Relaxed point defects in Si2H2S3 (Pnma)

Each is one defect in a periodic cell, named by the atoms that it adds and removes. Nearby atoms may have rearranged, and its site needn't be the most stable one. Unless it was free, the lattice is the bulk crystal's, which may come from another functional.

P in place of one S atom (H16PS23Si16, charge +2, atomic moments summing to 0.6 μB), loosely relaxed in r2SCAN+rVV10:
56
Lattice="8.3309 -6 0 8.3309 6 0 0 0 11.0481" pbc="T T T"
S 10.212 -1.543 0.004
H 4.75 -0.393 0.361
H 4.752 3.41 0.359
Si 5.994 0 1.058
Si 5.997 3.017 1.056
H 4.352 -2.473 1.202
H 12.684 -0.513 1.206
Si 5.635 -3.137 1.497
Si 13.967 0.152 1.498
S 7.111 -1.604 1.818
S 7.115 4.62 1.813
S 9.85 1.496 2.207
S 9.909 -4.5 2.293
S 5.793 1.509 2.55
S 13.862 1.508 3.148
S 2.996 -1.539 3.666
S 11.33 -1.465 3.674
Si 1.701 0.135 3.949
Si 9.91 0.119 3.873
Si 9.909 2.877 3.87
Si 10.033 -3.139 3.951
H 8.573 -0.455 4.118
H 8.572 3.451 4.113
H 8.69 -2.626 4.294
H 8.689 5.623 4.293
S 2.424 1.497 5.441
S 10.448 1.5 5.418
S 5.825 -1.149 6.08
S 5.854 4.15 6.072
H 7.858 -5.63 6.548
H 7.847 -3.361 6.533
H 8.187 0.39 7.138
Si 6.6 -2.869 7.152
Si 14.937 -0.128 7.154
H 8.203 2.611 7.159
S 13.565 1.499 7.325
Si 6.957 -0.26 7.626
Si 6.967 3.261 7.63
S 2.428 -1.532 7.812
S 10.804 -1.489 7.838
S 6 1.502 8.758
S 7.097 -1.842 9.01
S 7.084 4.843 9.014
S 9.272 -4.503 9.188
S 9.577 1.485 9.247
Si 10.649 -2.899 9.45
Si 2.309 -0.119 9.424
Si 10.889 -0.213 9.546
Si 10.875 3.197 9.523
H 3.644 0.46 9.642
H 3.641 2.505 9.692
H 12.222 0.362 9.811
H 12.216 2.635 9.776
P 7.067 1.506 10.671
S 14.512 1.508 10.999
S 10.212 4.531 11.035
